Relaxed structures from a DFT study of an O vacancy holding one H in amorphous In-Ga-Zn oxide (In:Ga:Zn = 3:1:1)

They can include metastable forms and reference structures, such as a clean host or a free molecule. Learned potentials proposed many of the starting structures, and made any amorphous part.

A periodic cell (Ga14HIn42O97Zn14, charge +1), relaxed in r2SCAN:
168
Lattice="13.0071 0 0 0 13.0071 0 0 0 13.0071" pbc="T T T"
O 3.249 5.867 0.077
O 2.347 8.458 0.11
O 8.277 8.523 0.178
O 3.741 11.195 0.197
O 6.586 10.79 0.404
O 10.295 5.783 0.484
O 6.648 5.672 0.569
Ga 11.639 7.085 0.634
Zn 11.651 10.324 0.626
Zn 8.566 10.479 0.722
O 9.016 0.637 0.761
Ga 1.782 6.83 0.778
Ga 8.089 2.159 0.874
In 12.606 2.369 1.012
In 3.273 3.43 0.959
O 1.197 3.757 0.958
O 5.608 8.019 1.031
In 1.968 10.315 1.014
Ga 4.815 6.315 1.072
O 1.625 12.574 1.236
Ga 3.246 0.415 1.416
O 6.317 2.231 1.446
Ga 5.128 11.041 1.448
O 12.109 8.672 1.541
In 7.524 7.436 1.871
O 4.478 4.665 2.101
O 11.643 11.767 2.065
Zn 10.071 0.025 2.223
O 8.611 3.437 2.177
In 6.571 4.233 2.24
H 3.973 7.148 2.248
O 4.773 12.703 2.257
O 11.709 3.657 2.352
In 10.071 5.038 2.444
O 8.951 11.285 2.432
O 3.417 1.978 2.594
O 1.597 6.646 2.573
O 11.839 6.384 2.695
In 0.35 4.946 2.904
O 1.197 10.146 2.887
O 4.391 10.137 2.854
O 9.131 6.831 2.969
O 0.274 1.566 3.057
In 0.446 12.204 3.142
In 5.524 1.462 3.274
O 6.446 6.086 3.297
Ga 12.265 8.086 3.296
In 3.391 5.914 3.54
O 7.459 9.06 3.47
Zn 10.606 10.928 3.559
O 10.278 1.157 3.777
Ga 1.995 1.805 3.817
O 2.054 4.157 3.82
O 2.273 12.931 3.853
In 7.616 11.328 4.032
O 7.256 0.468 4.087
In 5.477 8.787 4.146
In 8.587 2.409 4.244
In 11.773 2.632 4.243
O 6.547 3.224 4.184
Zn 2.113 9.086 4.247
O 10.97 9.155 4.171
In 3.927 11.756 4.357
O 9.905 4.104 4.456
O 3.626 7.887 4.564
In 9.161 8.136 4.569
O 12.193 11.753 4.812
O 0.332 8.162 4.855
O 12.54 4.553 5.027
O 5.815 10.751 5.09
O 4.756 0.655 5.16
In 6.291 5.224 5.209
O 9.33 11.543 5.188
O 4.198 5.275 5.334
O 2.718 10.5 5.437
Zn 10.764 0.003 5.501
O 1.882 2.119 5.618
Ga 10.851 5.128 5.691
O 10.424 6.903 5.779
O 6.154 7.429 5.774
In 12.415 9.954 5.776
In 1.997 4.321 5.926
O 11.769 1.712 6.114
In 6.801 0.817 6.211
O 8.669 1.722 6.232
O 8.587 9.002 6.442
O 1.936 6.337 6.549
In 3.922 7.081 6.549
In 3.596 1.414 6.763
Ga 0.546 7.433 6.791
O 6.986 4.38 6.928
Zn 5.529 10.757 7.036
Zn 0.362 1.881 7.138
Ga 7.25 7.893 7.163
O 3.501 3.561 7.286
O 0.712 9.183 7.251
O 11.001 9.98 7.31
In 9.117 11.136 7.253
O 10.395 4.431 7.364
O 7.062 12.106 7.441
In 2.402 10.466 7.478
O 0.741 3.922 7.619
O 10.536 12.751 7.559
O 5.53 1.643 7.712
In 10.241 1.929 7.665
In 10.272 7.947 7.657
O 4.085 11.964 7.707
O 3.674 8.815 7.798
O 0.882 11.895 7.915
O 12.252 6.837 8.031
O 5.09 6.279 8.137
O 8.434 6.842 8.077
O 6.342 9.226 8.146
O 1.998 1.425 8.193
In 5.334 4.046 8.211
Zn 12.001 11.596 8.257
In 8.386 4.808 8.512
In 12.064 4.596 8.604
O 11.98 2.403 8.911
In 2.174 3.329 9.015
In 5.641 12.94 9.01
O 9.049 2.896 9.068
In 4.865 7.974 9.306
O 8.846 10.718 9.322
In 1.901 12.849 9.491
Ga 7.232 10.012 9.611
O 10.321 8.344 9.729
O 6.699 4.38 9.772
O 4.085 3.311 9.875
O 12.054 10.932 10.082
O 5.975 11.197 10.21
In 12.174 7.446 10.311
O 2.22 10.888 10.289
O 3.889 0.179 10.357
O 3.383 6.823 10.365
O 11.861 5.404 10.492
Zn 10.31 10.299 10.542
O 6.465 1.085 10.615
In 8.358 1.793 10.608
O 7.172 8.431 10.625
O 0.955 8.487 10.587
O 10.058 0.665 10.765
O 1.665 4.238 10.791
Ga 0.544 10.285 10.829
In 11.901 1.657 10.859
O 0.728 0.664 10.953
O 8.848 5.599 10.986
O 4.368 9.089 11.135
In 3.586 4.964 11.163
In 4.111 11.231 11.164
Ga 2.66 8.197 11.32
In 4.726 1.918 11.378
In 9.155 7.605 11.44
In 7.034 4.689 11.76
Zn 10.387 4.706 11.86
Zn 0.246 4.634 11.992
O 11.144 8.021 12.093
O 11.777 3.321 12.19
O 8.259 3.061 12.276
O 4.96 3.844 12.333
In 6.239 9.001 12.381
O 10.086 10.857 12.49
Zn 10.191 12.795 12.467
O 0.379 10.734 12.63
Zn 0.562 12.736 12.62
O 11.931 0.713 12.994
O 3.43 1.548 12.971
O 0.236 6.33 12.957

A periodic cell (Ga14HIn42O97Zn14, charge +1), relaxed in HSE06:
168
Lattice="13.0071 0 0 0 13.0071 0 0 0 13.0071" pbc="T T T"
O 3.26 5.874 0.077
O 2.338 8.467 0.099
O 8.284 8.508 0.216
O 3.754 11.184 0.185
O 6.58 10.776 0.398
O 10.339 5.769 0.512
O 6.652 5.643 0.571
Ga 11.654 7.083 0.627
Zn 11.647 10.326 0.63
Zn 8.56 10.477 0.73
O 9.021 0.644 0.775
Ga 1.798 6.836 0.78
Ga 8.086 2.156 0.878
In 12.61 2.394 1.013
In 3.272 3.42 0.974
O 1.212 3.745 0.967
O 5.617 7.987 1.021
In 1.974 10.332 0.981
Ga 4.834 6.282 1.067
O 1.641 12.586 1.221
Ga 3.255 0.43 1.399
Ga 5.133 11.057 1.441
O 6.325 2.22 1.475
O 12.075 8.662 1.552
In 7.521 7.423 1.889
O 4.48 4.645 2.096
O 11.632 11.766 2.074
Zn 10.052 0.025 2.246
O 8.612 3.436 2.176
In 6.575 4.218 2.241
H 3.987 7.135 2.243
O 4.769 12.716 2.243
O 11.725 3.659 2.365
In 10.077 5.032 2.454
O 8.932 11.284 2.453
O 3.396 1.965 2.604
O 1.598 6.65 2.564
O 11.839 6.37 2.725
O 1.226 10.16 2.847
In 0.352 4.956 2.922
O 4.44 10.162 2.864
O 9.111 6.801 2.992
O 0.265 1.559 3.067
In 0.441 12.18 3.126
In 5.527 1.453 3.286
O 6.449 6.057 3.291
Ga 12.236 8.072 3.301
In 3.39 5.923 3.523
O 7.458 9.036 3.49
Zn 10.594 10.91 3.558
O 10.266 1.163 3.796
Ga 1.981 1.75 3.822
O 2.052 4.217 3.838
O 2.25 12.898 3.866
O 7.241 0.456 4.116
In 7.621 11.324 4.058
In 11.769 2.627 4.245
O 6.552 3.213 4.182
In 5.482 8.803 4.162
Zn 2.11 9.093 4.229
O 10.94 9.136 4.173
In 8.583 2.414 4.259
In 3.933 11.759 4.347
O 9.904 4.094 4.457
O 3.639 7.895 4.545
In 9.144 8.112 4.583
O 0.319 8.181 4.838
O 12.195 11.725 4.802
O 12.524 4.536 5.034
O 5.832 10.752 5.097
O 4.732 0.651 5.151
In 6.269 5.222 5.193
O 9.328 11.533 5.204
O 4.194 5.294 5.318
O 2.752 10.493 5.417
Zn 10.783 12.998 5.502
O 1.896 2.142 5.606
Ga 10.846 5.123 5.688
O 10.41 6.894 5.79
O 6.153 7.426 5.776
In 12.374 9.929 5.763
In 1.994 4.34 5.925
O 11.773 1.712 6.116
In 6.807 0.806 6.222
O 8.659 1.732 6.241
O 1.929 6.351 6.536
In 3.913 7.088 6.52
O 8.578 8.979 6.457
In 3.609 1.476 6.741
Ga 0.549 7.45 6.798
O 6.946 4.392 6.915
Zn 5.549 10.753 7.044
Zn 0.372 1.905 7.134
Ga 7.237 7.876 7.179
O 0.708 9.205 7.215
O 3.507 3.592 7.282
O 10.992 9.962 7.307
In 9.127 11.132 7.26
O 10.398 4.442 7.369
In 2.404 10.475 7.438
O 7.07 12.105 7.444
O 0.753 3.93 7.628
O 10.548 12.741 7.556
O 5.516 1.611 7.69
In 10.245 1.909 7.663
In 10.252 7.934 7.663
O 4.097 11.899 7.748
O 3.629 8.797 7.773
O 0.909 11.886 7.94
O 12.254 6.851 8.024
O 5.059 6.304 8.127
O 8.429 6.812 8.067
O 2.025 1.431 8.184
In 5.32 4.116 8.224
O 6.327 9.197 8.178
Zn 12.021 11.574 8.257
In 8.377 4.775 8.455
In 12.067 4.6 8.593
O 11.963 2.421 8.912
O 9.024 2.874 9.034
In 2.19 3.331 9.006
In 5.624 12.934 9.002
In 4.797 7.989 9.28
O 8.838 10.714 9.309
In 1.921 12.855 9.49
Ga 7.226 10.016 9.622
O 10.314 8.332 9.728
O 6.716 4.426 9.758
O 4.094 3.339 9.862
O 12.052 10.907 10.077
O 5.978 11.211 10.213
In 12.166 7.459 10.296
O 2.217 10.915 10.345
O 3.893 0.184 10.364
O 3.371 6.821 10.377
O 11.887 5.42 10.47
Zn 10.3 10.306 10.537
O 6.459 1.105 10.576
In 8.353 1.792 10.592
O 0.947 8.495 10.587
O 7.23 8.476 10.673
O 10.063 0.702 10.781
O 1.682 4.217 10.783
Ga 0.544 10.292 10.836
O 0.707 0.651 10.925
In 11.908 1.674 10.857
O 8.851 5.615 11.054
O 4.375 9.083 11.117
In 3.576 4.967 11.174
In 4.122 11.23 11.157
Ga 2.654 8.204 11.318
In 4.734 1.936 11.356
In 9.155 7.616 11.46
In 7.046 4.687 11.753
Zn 10.421 4.74 11.864
Zn 0.264 4.648 11.976
O 11.146 8.001 12.083
O 11.799 3.332 12.177
O 8.208 3.026 12.265
O 4.962 3.854 12.306
In 6.247 8.985 12.397
O 10.079 10.869 12.494
Zn 10.197 12.816 12.476
O 0.369 10.742 12.634
Zn 0.559 12.748 12.612
O 11.948 0.744 13.002
O 3.467 1.569 12.97
O 0.254 6.332 12.963
